Relaxed structures from a DFT study of the reaction MoO2Br2* → MoO2Br* + Br* on Si-terminated tetragonal MoSi2(112) precovered with 12.1 O per nm²

They can include metastable forms and reference structures, such as a clean host or a free molecule. Learned potentials proposed many of the starting structures, and made any amorphous part.

A slab (Mo24O15Si60), relaxed in rev-vdW-DF2 with the first 48 atoms held:
99
Lattice="12.8556 0 0 -3.222 9.6417 0 0 0 25" pbc="T T F"
Si 3.178 3.18 6
Si 9.606 3.18 6
Si -0.039 6.394 6
Si 6.389 6.394 6
Si 3.172 9.608 6
Si 9.6 9.608 6
Si 5.609 2.397 6.673
Si 12.036 2.397 6.673
Si 2.392 5.611 6.673
Si 8.82 5.611 6.673
Si -0.825 8.825 6.673
Si 5.603 8.825 6.673
Mo 1.581 1.583 7.321
Mo 8.009 1.583 7.321
Mo 4.793 4.797 7.321
Mo 11.22 4.797 7.321
Mo 1.576 8.011 7.321
Mo 8.004 8.011 7.321
Si 3.982 0.769 7.968
Si 10.41 0.769 7.968
Si 0.765 3.983 7.968
Si 7.193 3.983 7.968
Si 3.977 7.197 7.968
Si 10.404 7.197 7.968
Si 3.196 3.199 8.641
Si 9.624 3.199 8.641
Si -0.02 6.413 8.641
Si 6.407 6.413 8.641
Si 3.191 9.627 8.641
Si 9.619 9.627 8.641
Mo 5.597 2.385 9.289
Mo 12.024 2.385 9.289
Mo 2.38 5.599 9.289
Mo 8.808 5.599 9.289
Mo -0.836 8.813 9.289
Mo 5.591 8.813 9.289
Si 1.57 1.571 9.937
Si 7.997 1.571 9.937
Si 4.781 4.785 9.937
Si 11.209 4.785 9.937
Si 1.564 7.999 9.937
Si 7.992 7.999 9.937
Si 4 0.787 10.609
Si 10.428 0.787 10.609
Si 0.784 4.001 10.609
Si 7.212 4.001 10.609
Si 3.995 7.215 10.609
Si 10.423 7.215 10.609
Mo 3.168 3.216 11.172
Mo -0.002 6.426 11.234
Mo 6.4 6.399 11.176
Mo 9.641 3.169 11.267
Mo 9.598 9.62 11.285
Mo 6.419 0.014 11.431
Si 5.514 2.437 11.979
Si 12.042 2.366 11.95
Si 2.383 5.533 12.01
Si 8.799 5.538 12.027
Si -0.814 8.811 11.963
Si 5.613 8.754 11.959
Si 8.037 7.911 12.41
Si 1.609 1.762 12.515
Si -1.557 4.881 12.474
Si 4.846 4.882 12.489
Si 8.091 1.649 12.629
Si 1.638 8.057 12.636
Mo 3.82 0.857 13.114
Mo 7.129 4.016 13.064
Mo 10.489 0.612 13.175
Mo 0.741 4.004 13.225
Mo 4.029 7.173 13.188
Mo 10.417 7.21 13.164
Si 9.214 9.126 14.137
Si 6.244 0.199 14.163
O 8.133 2.501 14.269
O 1.608 8.897 14.286
Si 9.835 2.692 14.353
Si 2.345 5.802 14.538
Si 5.835 8.614 14.461
O -0.394 2.917 14.634
Si 9.102 5.554 14.578
Si -1.146 9.304 14.582
O 3.931 2.62 14.695
Si 5.577 3.006 14.841
Si -0.693 6.838 14.761
O 5.722 6.926 14.838
O 4.172 8.815 14.84
O 0.631 5.844 14.867
Si 6.577 5.443 15.049
Si 2.461 3.351 15.071
O 9.94 4.169 15.079
O 6.053 1.442 15.24
O 0.592 0.341 15.275
O 2.913 4.82 15.747
O -0.529 8.181 15.716
O 7.996 5.958 15.78
Si 0.067 2.06 16.017
O 5.799 4.247 15.964
O 1.705 2.445 16.205
